Relaxed surfaces of Tb2NiIr (P21/m)

Miller indices refer to the conventional cell with roughly a = 5.6 Å, b = 4.1 Å, c = 7.8 Å, beta = 110.2°. A slab's termination, or an adsorbate's site, needn't be the most stable one. Unless it was free, the lattice is the bulk crystal's, which may come from another functional.

A (001) slab (2 Ir, 2 Ni and 4 Tb atoms), relaxed in RPBE:
8
Lattice="4.1731 0 0 0 5.6834 0 0 0 21.6289" pbc="T T F"
Tb 3.13 1.268 7.844
Ni 3.13 4.133 8.777
Ir 1.043 5.672 9.159
Tb 1.043 2.746 10.357
Tb 3.13 5.641 11.272
Ir 3.13 2.714 12.47
Ni 1.043 4.254 12.851
Tb 1.043 1.435 13.785

A (001) slab with CO added as an adsorbate (1 C, 4 Ir, 4 Ni, 1 O and 8 Tb atoms), relaxed in RPBE with the first 8 atoms held:
18
Lattice="4.1731 5.6834 0 -4.1731 5.6834 0 0 0 21.6289" pbc="T T F"
Tb -1.043 6.951 6.594
Tb 3.13 6.951 6.594
Ni -1.043 4.133 7.527
Ni -1.043 9.816 7.527
Ir -3.13 5.672 7.909
Ir 1.043 5.672 7.909
Tb 1.043 2.746 9.107
Tb 1.043 8.429 9.107
Tb 3.13 5.696 9.959
Tb -1.043 5.612 10.098
Ir -1.043 8.186 11.123
Ir -1.045 2.933 11.151
Ni 1.562 4.438 11.84
Ni 0.528 10.12 11.839
Tb 0.854 1.541 12.612
C 3.132 5.284 12.576
Tb 1.234 7.223 12.612
O 3.131 6.097 13.636

A (001) slab with CO added as an adsorbate (1 C, 4 Ir, 4 Ni, 1 O and 8 Tb atoms), relaxed in RPBE with the first 8 atoms held:
18
Lattice="4.1731 5.6834 0 -4.1731 5.6834 0 0 0 21.6289" pbc="T T F"
Tb -1.043 6.951 6.594
Tb 3.13 6.951 6.594
Ni -1.043 4.133 7.527
Ni -1.043 9.816 7.527
Ir -3.13 5.672 7.909
Ir 1.043 5.672 7.909
Tb 1.043 2.746 9.107
Tb 1.043 8.429 9.107
Tb -1.048 5.648 10.01
Tb 3.125 5.61 9.962
Ir -1.058 2.69 11.152
Ir -1.041 8.62 11.525
Ni -2.995 4.221 11.599
Ni 0.86 4.233 11.734
Tb 0.909 1.353 12.544
C 2.488 4.534 12.563
Tb 1.124 7.013 12.628
O 2.844 5.401 13.443

A (001) slab (4 Ir, 4 Ni and 8 Tb atoms), relaxed in RPBE with the first 8 atoms held:
16
Lattice="4.1731 5.6834 0 -4.1731 5.6834 0 0 0 21.6289" pbc="T T F"
Tb -1.043 6.951 6.594
Tb 3.13 6.951 6.594
Ni -1.043 4.133 7.527
Ni -1.043 9.816 7.527
Ir -3.13 5.672 7.909
Ir 1.043 5.672 7.909
Tb 1.043 2.746 9.107
Tb 1.043 8.429 9.107
Tb -1.043 5.646 10.026
Tb 3.13 5.648 10.023
Ir -1.043 2.723 11.206
Ir -1.043 8.401 11.208
Ni 1.049 4.264 11.622
Ni 1.038 9.947 11.622
Tb 1.041 1.463 12.542
Tb 1.045 7.147 12.542
